Relaxed point defects in Ge2SnPbRb4 (I-4)

Each is one defect in a periodic cell, named by the atoms that it adds and removes. Nearby atoms may have rearranged, and its site needn't be the most stable one. Unless it was free, the lattice is the bulk crystal's, which may come from another functional.

Ge in place of one Rb atom (Ge17Pb8Rb31Sn8, charge +3), loosely relaxed in r2SCAN+rVV10:
64
Lattice="-11.3693 0 0 0 -11.3693 0 0 0 18.5915" pbc="T T T"
Rb -10.037 -7.085 0.052
Rb -1.285 -4.311 0.269
Ge -0.683 -10.38 0.906
Ge -10.732 -1.198 0.855
Sn -6.287 -7.064 1.084
Sn -4.974 -4.435 1.063
Rb -2.65 -7.324 2.329
Rb -8.628 -4.141 2.29
Rb -8.602 -9.711 2.385
Rb -2.79 -1.758 2.46
Pb -6.408 -1.31 3.401
Pb -4.91 -10.003 3.519
Ge -10.667 -6.805 3.684
Ge -0.658 -4.584 3.732
Rb -10.129 -1.529 4.648
Rb -1.183 -9.887 4.701
Rb -7.142 -6.889 4.769
Rb -4.18 -4.569 4.764
Ge -1.054 -6.365 5.536
Ge -10.223 -5.038 5.505
Pb -7.021 -10.655 5.718
Pb -4.358 -0.766 5.713
Rb -4.035 -8.362 6.922
Rb -7.226 -3.014 6.876
Rb -9.733 -8.319 7.083
Rb -1.587 -3.024 7.058
Sn -1.257 -10.65 8.329
Ge -6.721 -6.363 8.336
Sn -10.017 -0.608 8.298
Ge -4.563 -4.964 8.356
Rb -9.781 -4.451 8.997
Rb -1.476 -6.815 9.119
Rb -6.857 -9.858 9.375
Rb -4.419 -1.452 9.371
Ge -4.939 -6.767 10.147
Ge -6.354 -4.601 10.192
Sn -0.64 -1.32 10.387
Sn -10.669 -10.056 10.496
Rb -3.092 -9.741 11.465
Rb -8.165 -1.646 11.463
Rb -8.174 -7.326 11.615
Rb -3.197 -3.987 11.687
Pb -10.854 -4.463 12.503
Pb -0.706 -7.213 12.741
Ge -6.278 -10.23 13.035
Ge -4.949 -1.076 13.08
Rb -4.634 -6.979 13.762
Rb -1.438 -1.051 13.915
Rb -9.709 -10.426 14.034
Rb -7.719 -3.728 14.39
Ge -4.388 -10.582 14.764
Pb -10.065 -6.696 14.912
Ge -6.59 -0.502 14.981
Pb -0.614 -4.484 15.286
Rb -1.763 -8.656 16.142
Rb -4.089 -2.801 16.204
Rb -7.14 -8.65 16.27
Ge -10.633 -1.818 16.917
Ge -10.404 -10.699 17.59
Sn -4.292 -6.462 17.577
Sn -6.912 -5.116 17.556
Ge -1.383 -0.672 17.735
Rb -7.314 -1.503 18.284
Rb -4.443 -10.273 18.453

Ge in place of one Rb atom (Ge17Pb8Rb31Sn8, charge -1), loosely relaxed in r2SCAN+rVV10:
64
Lattice="-11.3693 0 0 0 -11.3693 0 0 0 18.5915" pbc="T T T"
Rb -10.037 -7.008 0.106
Ge -0.74 -10.122 0.738
Ge -10.765 -0.989 0.843
Sn -4.805 -4.405 1.038
Sn -6.239 -7.003 1.19
Rb -2.528 -7.265 2.237
Rb -8.55 -4.111 2.283
Rb -2.664 -1.719 2.435
Rb -8.573 -9.662 2.484
Pb -6.342 -1.329 3.459
Pb -4.871 -10.004 3.585
Ge -0.556 -4.613 3.685
Ge -10.553 -6.816 3.754
Rb -1.148 -9.861 4.512
Rb -10.111 -1.498 4.567
Rb -4.093 -4.584 4.689
Rb -7.069 -6.913 4.797
Ge -0.981 -6.36 5.533
Ge -10.154 -5.004 5.517
Pb -4.262 -0.806 5.717
Pb -6.962 -10.7 5.774
Rb -3.98 -8.45 6.941
Rb -7.206 -3.051 6.861
Rb -1.537 -3.073 7.037
Rb -9.696 -8.4 7.061
Sn -1.17 -10.724 8.206
Ge -6.729 -6.437 8.292
Ge -4.529 -5.076 8.255
Sn -9.967 -0.812 8.276
Rb -9.787 -4.518 9.052
Rb -1.427 -6.926 9.153
Rb -4.402 -1.523 9.373
Rb -6.903 -9.918 9.469
Ge -4.941 -6.834 10.093
Ge -6.305 -4.646 10.071
Sn -0.644 -1.374 10.336
Sn -10.59 -10.165 10.366
Rb -3.035 -9.828 11.484
Rb -3.138 -4.098 11.64
Rb -8.15 -1.883 11.647
Rb -8.254 -7.242 11.672
Pb -10.808 -4.594 12.548
Pb -0.882 -7.279 12.759
Ge -6.301 -10.212 13.007
Ge -4.955 -1.071 13.032
Rb -4.754 -6.922 13.821
Rb -9.785 -10.333 14.002
Rb -1.425 -1.357 14.003
Ge -4.437 -10.592 14.746
Pb -10.146 -6.63 14.883
Pb -1.408 -5.067 14.875
Ge -6.638 -0.54 14.89
Rb -8.679 -3.359 15.176
Rb -1.664 -8.796 16.117
Rb -4.204 -2.804 16.167
Rb -7.202 -8.605 16.285
Ge -10.718 -0.973 16.782
Sn -4.268 -6.508 17.625
Sn -6.831 -5.091 17.626
Ge -1.575 -0.716 17.926
Ge -9.937 -10.306 17.994
Rb -7.359 -1.371 18.301
Rb -1.03 -4.104 18.395
Rb -4.421 -10.234 18.486

Ge in place of one Rb atom (Ge17Pb8Rb31Sn8, charge -3), relaxed in r2SCAN+rVV10:
64
Lattice="-11.3693 0 0 0 -11.3693 0 0 0 18.5915" pbc="T T T"
Rb -10.079 -7.133 0.043
Rb -1.184 -4.157 0.113
Ge -0.592 -10.218 0.905
Ge -10.608 -1.061 0.879
Sn -4.909 -4.356 0.97
Sn -6.38 -6.902 1.08
Rb -2.68 -7.258 2.234
Rb -8.612 -4.01 2.334
Rb -2.624 -1.51 2.339
Rb -8.6 -9.662 2.398
Ge -10.855 -6.419 3.471
Pb -6.272 -1.323 3.452
Pb -4.915 -9.923 3.583
Ge -0.924 -4.272 3.681
Rb -10.217 -1.247 4.638
Rb -0.99 -9.624 4.717
Rb -4.448 -4.685 4.716
Ge -10.417 -4.711 5.349
Ge -1.142 -6.177 5.407
Rb -8.386 -7.428 5.713
Pb -4.149 -0.723 5.661
Pb -6.967 -10.75 5.765
Rb -4.056 -8.298 6.918
Rb -7.174 -2.999 6.878
Rb -1.653 -3.003 7.107
Ge -10.299 -9.469 7.576
Sn -1.333 -10.743 8.329
Sn -10.009 -0.808 8.302
Ge -6.63 -6.252 8.375
Ge -4.406 -4.932 8.475
Rb -1.197 -7.046 8.989
Rb -9.837 -4.5 8.987
Rb -7.109 -9.762 9.226
Rb -4.372 -1.392 9.449
Ge -4.918 -6.764 10.205
Ge -6.253 -4.529 10.223
Sn -10.612 -10.067 10.34
Sn -0.629 -1.559 10.605
Rb -8.358 -7.277 11.493
Rb -8.291 -1.639 11.516
Rb -2.95 -9.869 11.554
Rb -2.954 -4.111 11.649
Pb -10.683 -4.288 12.659
Pb -0.654 -7.134 12.785
Ge -6.345 -10.286 13.045
Ge -4.981 -1.123 13.101
Rb -4.42 -7.214 13.78
Rb -6.872 -4.216 13.796
Rb -9.885 -10.232 13.926
Rb -1.532 -1.199 14.125
Ge -4.603 -10.704 14.902
Ge -6.82 -0.68 14.854
Pb -9.942 -6.434 14.97
Pb -1.285 -4.968 14.966
Rb -9.75 -2.669 16.121
Rb -1.565 -8.654 16.206
Rb -7.295 -8.697 16.298
Rb -4.059 -2.694 16.296
Sn -4.415 -6.417 17.484
Sn -6.974 -4.944 17.514
Ge -10.215 -10.648 17.649
Ge -1.044 -0.639 17.695
Rb -7.156 -1.225 18.433
Rb -4.157 -10.133 18.497

Ge in place of one Rb atom (Ge17Pb8Rb31Sn8, charge +2, atomic moments summing to 0.4 μB), loosely relaxed in r2SCAN+rVV10:
64
Lattice="-11.3693 0 0 0 -11.3693 0 0 0 18.5915" pbc="T T T"
Rb -10.045 -7.099 0.028
Rb -1.255 -4.312 0.208
Ge -10.705 -1.185 0.847
Ge -0.691 -10.379 0.869
Sn -6.304 -7.078 1.113
Sn -4.957 -4.46 1.103
Rb -2.65 -7.325 2.342
Rb -8.634 -4.149 2.279
Rb -8.6 -9.725 2.377
Rb -2.789 -1.75 2.444
Pb -6.414 -1.33 3.425
Pb -4.911 -10.014 3.512
Ge -10.669 -6.812 3.683
Ge -0.661 -4.589 3.726
Rb -10.134 -1.536 4.638
Rb -1.188 -9.892 4.668
Rb -7.145 -6.886 4.777
Rb -4.181 -4.564 4.789
Ge -1.056 -6.369 5.533
Ge -10.222 -5.042 5.495
Pb -7.023 -10.649 5.707
Pb -4.349 -0.764 5.713
Rb -4.04 -8.372 6.934
Rb -7.226 -3.012 6.893
Rb -9.734 -8.337 7.071
Rb -1.587 -3.037 7.057
Sn -1.25 -10.671 8.288
Ge -6.726 -6.36 8.331
Ge -4.546 -4.982 8.35
Sn -10.012 -0.67 8.273
Rb -9.795 -4.463 9.019
Rb -1.464 -6.849 9.143
Rb -6.871 -9.857 9.399
Rb -4.406 -1.461 9.404
Ge -4.949 -6.775 10.145
Ge -6.341 -4.595 10.169
Sn -10.652 -10.081 10.421
Sn -0.637 -1.335 10.355
Rb -3.046 -9.731 11.495
Rb -8.165 -1.668 11.489
Rb -8.229 -7.279 11.607
Rb -3.154 -4.019 11.693
Pb -10.759 -4.445 12.552
Pb -0.816 -7.076 12.798
Ge -6.261 -10.211 13.039
Ge -4.949 -1.074 13.097
Rb -4.686 -6.912 13.79
Rb -1.4 -1.131 13.913
Rb -9.719 -10.335 13.989
Rb -7.836 -3.631 14.549
Ge -4.372 -10.565 14.766
Pb -10.043 -6.618 14.907
Ge -6.581 -0.474 14.992
Pb -0.93 -4.686 15.167
Rb -1.729 -8.609 16.094
Rb -4.104 -2.813 16.205
Rb -7.161 -8.627 16.268
Ge -10.551 -1.827 16.904
Ge -10.364 -10.695 17.593
Sn -4.286 -6.485 17.629
Sn -6.888 -5.12 17.586
Ge -1.325 -0.687 17.686
Rb -7.265 -1.484 18.314
Rb -4.384 -10.247 18.437

Ge in place of one Rb atom (Ge17Pb8Rb31Sn8, charge -2, atomic moments summing to 0.4 μB), relaxed in r2SCAN+rVV10:
64
Lattice="-11.3693 0 0 0 -11.3693 0 0 0 18.5915" pbc="T T T"
Rb -10.079 -7.116 0.039
Rb -1.178 -4.147 0.127
Ge -0.592 -10.205 0.897
Ge -10.604 -1.045 0.877
Sn -4.909 -4.349 0.966
Sn -6.363 -6.897 1.09
Rb -2.673 -7.255 2.236
Rb -8.603 -4.015 2.329
Rb -2.619 -1.503 2.347
Rb -8.594 -9.653 2.379
Ge -10.851 -6.417 3.472
Pb -6.27 -1.326 3.454
Pb -4.918 -9.926 3.586
Ge -0.915 -4.273 3.688
Rb -10.216 -1.262 4.594
Rb -0.967 -9.62 4.711
Rb -4.451 -4.686 4.701
Ge -1.13 -6.182 5.416
Ge -10.405 -4.714 5.352
Rb -8.366 -7.428 5.692
Pb -4.17 -0.727 5.678
Pb -6.968 -10.757 5.764
Rb -4.076 -8.285 6.89
Rb -7.196 -3.013 6.862
Rb -1.681 -3.04 7.082
Ge -10.273 -9.448 7.661
Sn -1.333 -10.789 8.286
Sn -10.103 -0.843 8.26
Ge -6.633 -6.257 8.379
Ge -4.416 -4.934 8.473
Rb -1.244 -7.039 8.978
Rb -9.848 -4.559 8.981
Rb -7.077 -9.763 9.245
Rb -4.382 -1.419 9.444
Ge -4.918 -6.766 10.207
Ge -6.263 -4.534 10.227
Sn -10.636 -10.065 10.36
Sn -0.625 -1.482 10.612
Rb -8.351 -7.279 11.499
Rb -8.27 -1.638 11.511
Rb -2.982 -9.827 11.557
Rb -2.947 -4.114 11.652
Pb -10.659 -4.314 12.703
Pb -0.661 -7.114 12.769
Ge -6.344 -10.289 13.023
Ge -4.964 -1.117 13.088
Rb -4.439 -7.201 13.798
Rb -6.853 -4.218 13.813
Rb -9.882 -10.237 13.934
Rb -1.527 -1.205 14.163
Ge -6.801 -0.685 14.839
Ge -4.602 -10.688 14.883
Pb -9.937 -6.427 14.949
Pb -1.291 -4.982 14.981
Rb -9.737 -2.665 16.144
Rb -1.57 -8.662 16.199
Rb -7.284 -8.698 16.307
Rb -4.062 -2.685 16.316
Sn -4.403 -6.413 17.491
Sn -6.966 -4.951 17.513
Ge -10.215 -10.641 17.638
Ge -1.044 -0.63 17.695
Rb -7.15 -1.22 18.437
Rb -4.153 -10.125 18.501

One Ge vacancy (Ge31Pb16Rb64Sn16, charge +2), loosely relaxed in r2SCAN+rVV10:
127
Lattice="-11.3693 -11.3693 0 11.3693 -11.3693 0 0 0 18.5915" pbc="T T T"
Rb 1.22 -18.552 0.12
Rb -1.315 -15.561 0.095
Rb 1.261 -7.182 0.145
Rb -1.225 -4.178 0.12
Ge -0.677 -21.633 0.905
Ge 0.672 -1.101 0.906
Sn -5.002 -15.754 1.039
Sn 6.397 -15.753 1.047
Sn 4.972 -6.965 1.046
Ge -0.189 -11.072 1.135
Sn -6.4 -6.979 1.055
Rb -2.655 -18.644 2.235
Rb 2.629 -4.066 2.246
Rb 2.789 -15.562 2.368
Rb 8.688 -12.965 2.355
Rb -8.703 -9.762 2.358
Rb -2.776 -7.158 2.366
Rb -2.817 -13.105 2.487
Rb 2.803 -9.592 2.479
Pb 4.929 -12.673 3.505
Pb -4.955 -10.017 3.547
Pb -6.423 -12.734 3.559
Pb 6.412 -9.965 3.563
Ge 0.691 -18.145 3.734
Ge -0.631 -15.91 3.662
Ge 0.626 -6.797 3.715
Ge -0.711 -4.567 3.745
Rb -1.197 -21.219 4.53
Rb 1.166 -1.483 4.547
Rb 1.177 -12.807 4.609
Rb -1.227 -9.853 4.64
Rb 4.2 -18.297 4.789
Rb -4.198 -15.895 4.776
Rb 4.187 -6.801 4.79
Rb -4.217 -4.435 4.778
Ge -1.109 -17.671 5.491
Ge 1.107 -16.344 5.524
Ge -1.123 -6.353 5.55
Ge 1.087 -5.01 5.515
Pb 7.024 -12.079 5.739
Pb -4.341 -12.08 5.791
Pb -7.061 -10.654 5.759
Pb 4.326 -10.622 5.777
Rb -7.296 -14.384 6.949
Rb 4.071 -14.369 6.93
Rb 7.289 -8.345 6.948
Rb 1.577 -19.693 7.047
Rb -4.092 -8.354 6.957
Rb -1.609 -14.392 7.058
Rb 1.594 -8.319 7.062
Rb -1.604 -3.033 7.059
Sn -10.069 -12.076 8.25
Sn 1.293 -12.069 8.245
Sn -1.302 -10.665 8.243
Sn 10.075 -10.679 8.23
Ge 4.57 -17.726 8.385
Ge -4.587 -16.373 8.402
Ge 4.579 -6.364 8.408
Ge -4.593 -4.999 8.381
Rb 1.497 -15.816 9.15
Rb -1.5 -18.268 9.166
Rb -1.508 -6.913 9.162
Rb 1.499 -4.47 9.171
Rb -4.455 -12.873 9.445
Rb 6.898 -12.863 9.418
Rb -6.914 -9.87 9.428
Rb 4.444 -9.868 9.432
Ge -6.361 -15.955 10.217
Ge 5.003 -15.95 10.195
Ge -5.012 -6.782 10.185
Ge 6.364 -6.79 10.208
Sn 0.692 -21.437 10.349
Sn -0.704 -12.666 10.345
Sn 0.699 -10.069 10.343
Sn -0.704 -1.294 10.364
Rb -8.324 -12.973 11.543
Rb 3.043 -12.981 11.517
Rb -3.041 -9.768 11.524
Rb 8.325 -9.776 11.533
Rb 3.02 -18.661 11.642
Rb -3.023 -4.066 11.643
Rb -3.013 -15.458 11.661
Rb 3.022 -7.293 11.671
Pb -0.695 -18.434 12.849
Pb 0.722 -15.711 12.798
Pb -0.723 -7.036 12.807
Pb 0.716 -4.334 12.851
Ge 4.994 -10.271 13.045
Ge -4.987 -12.476 13.062
Ge 6.356 -12.468 13.057
Ge -6.344 -10.281 13.067
Rb -6.897 -15.568 13.838
Rb 4.553 -15.567 13.802
Rb -4.56 -7.172 13.784
Rb 6.907 -7.182 13.829
Rb -1.503 -12.58 13.961
Rb -9.86 -10.194 14.046
Rb 1.504 -10.173 13.954
Rb 9.866 -12.545 14.05
Ge 4.557 -12.05 14.849
Ge -6.774 -12.066 14.861
Ge -4.565 -10.704 14.888
Ge 6.767 -10.686 14.861
Pb 1.397 -17.78 15.037
Pb -1.386 -4.954 15.036
Pb -1.322 -16.32 15.06
Pb 1.311 -6.443 15.097
Rb 1.718 -14.106 16.037
Rb -1.768 -8.61 16.058
Rb -1.603 -20.067 16.233
Rb 1.595 -2.669 16.235
Rb -4.124 -14.074 16.286
Rb 7.297 -14.013 16.339
Rb 4.111 -8.676 16.288
Rb -7.294 -8.736 16.354
Sn -4.411 -17.763 17.524
Sn 4.378 -16.345 17.544
Sn -4.402 -6.391 17.539
Sn 4.37 -4.973 17.525
Ge -1.042 -12.041 17.639
Ge 1.051 -10.687 17.626
Ge 10.261 -12.046 17.69
Ge -10.27 -10.691 17.687
Rb 4.195 -12.598 18.446
Rb -7.2 -12.604 18.47
Rb -4.185 -10.137 18.51
Rb 7.196 -10.118 18.479

One Rb vacancy (Ge32Pb16Rb63Sn16, charge -1), relaxed in r2SCAN+rVV10:
127
Lattice="-11.3693 -11.3693 0 11.3693 -11.3693 0 0 0 18.5915" pbc="T T T"
Rb 1.24 -18.571 0.123
Rb -1.217 -15.57 0.098
Rb 1.232 -7.179 0.116
Rb -1.22 -4.195 0.122
Ge 0.685 -12.458 0.911
Ge -0.682 -10.255 0.904
Ge -0.681 -21.659 0.971
Sn 6.385 -15.787 1.045
Sn -6.427 -7.007 1.012
Sn 4.961 -6.986 1.044
Ge 0.681 -1.127 0.985
Sn -4.973 -15.778 1.058
Rb -2.645 -18.666 2.242
Rb 2.657 -15.457 2.241
Rb -2.664 -7.29 2.237
Rb 2.65 -4.079 2.248
Rb -2.668 -12.974 2.353
Rb 8.684 -12.999 2.384
Rb -8.693 -9.767 2.377
Rb 2.674 -9.754 2.36
Pb -6.385 -12.742 3.549
Pb 4.967 -12.739 3.537
Pb -4.961 -10.005 3.535
Pb 6.393 -10.004 3.529
Ge -0.684 -15.95 3.743
Ge 0.691 -6.791 3.75
Ge -0.685 -4.593 3.746
Ge 0.691 -18.148 3.75
Rb -1.189 -21.234 4.537
Rb -1.183 -9.871 4.542
Rb 1.19 -12.863 4.553
Rb 1.189 -1.494 4.577
Rb 4.187 -18.243 4.741
Rb -4.187 -15.865 4.747
Rb 4.187 -6.872 4.745
Rb -4.187 -4.496 4.749
Ge -1.098 -17.734 5.549
Ge 1.098 -16.361 5.553
Ge -1.097 -6.378 5.551
Ge 1.097 -5.003 5.554
Pb -7.042 -10.655 5.749
Pb 4.312 -10.656 5.744
Pb -4.305 -12.076 5.762
Pb 7.048 -12.073 5.753
Rb -7.298 -14.369 6.94
Rb 4.068 -14.388 6.929
Rb -4.078 -8.358 6.93
Rb 7.297 -8.353 6.917
Rb -1.61 -3.036 7.034
Rb 1.6 -19.707 7.058
Rb -1.601 -14.396 7.06
Rb 1.605 -8.337 7.056
Sn -10.079 -12.062 8.25
Sn 1.301 -12.094 8.248
Sn -1.276 -10.652 8.235
Sn 10.069 -10.652 8.181
Ge 4.57 -17.752 8.406
Ge -4.592 -16.376 8.383
Ge 4.577 -6.371 8.384
Ge -4.599 -5.013 8.403
Rb -1.5 -18.272 9.163
Rb 1.504 -15.85 9.216
Rb -1.498 -6.895 9.174
Rb 1.513 -4.395 9.206
Rb 6.899 -12.868 9.424
Rb -6.933 -9.882 9.424
Rb 4.462 -9.866 9.41
Rb -4.492 -12.855 9.459
Ge -6.376 -15.953 10.187
Ge 4.982 -15.969 10.212
Ge -5.017 -6.795 10.217
Ge 6.36 -6.786 10.196
Sn -0.709 -12.662 10.343
Sn -0.768 -1.289 10.286
Sn 0.639 -21.443 10.361
Sn 0.726 -10.085 10.351
Rb 3.065 -12.968 11.547
Rb -3.001 -9.749 11.546
Rb 8.36 -9.741 11.531
Rb -3.009 -15.432 11.651
Rb 3.023 -7.283 11.664
Rb -3 -4.031 11.697
Rb 2.957 -18.843 11.819
Rb -8.511 -12.736 11.783
Pb -0.683 -18.377 12.833
Pb 0.702 -15.613 12.845
Pb -0.694 -7.023 12.841
Pb 0.728 -4.293 12.832
Ge -6.278 -10.327 13.01
Ge 5.049 -10.29 13.016
Ge -4.886 -12.512 13.055
Ge 6.452 -12.478 13.059
Rb 4.502 -15.562 13.841
Rb -6.845 -15.525 13.795
Rb -4.503 -7.199 13.872
Rb 6.908 -7.16 13.864
Rb -1.453 -12.533 14.047
Rb 10.217 -12.235 14.023
Rb 1.546 -10.174 14.035
Ge -6.675 -12.072 14.847
Ge -4.491 -10.683 14.822
Ge 6.841 -10.656 14.825
Ge 4.66 -12.051 14.854
Pb -1.405 -16.291 15.023
Pb -1.335 -4.926 15.04
Pb 1.333 -17.687 15.074
Pb 1.398 -6.362 15.054
Rb -1.431 -20.129 16.12
Rb -7.594 -8.896 16.077
Rb 1.624 -14.022 16.215
Rb -1.592 -8.687 16.211
Rb 1.647 -2.58 16.186
Rb 7.382 -14.007 16.309
Rb 4.117 -8.714 16.33
Rb -4.056 -14.025 16.354
Sn -4.384 -17.783 17.546
Sn 4.381 -16.355 17.513
Sn -4.422 -6.423 17.52
Sn 4.402 -4.976 17.522
Ge -1.098 -12.041 17.693
Ge 1.102 -10.679 17.688
Ge 10.274 -12.079 17.759
Ge -10.276 -10.727 17.755
Rb -4.238 -10.114 18.401
Rb 7.232 -10.124 18.432
Rb -7.172 -12.599 18.476
Rb 4.217 -12.609 18.462
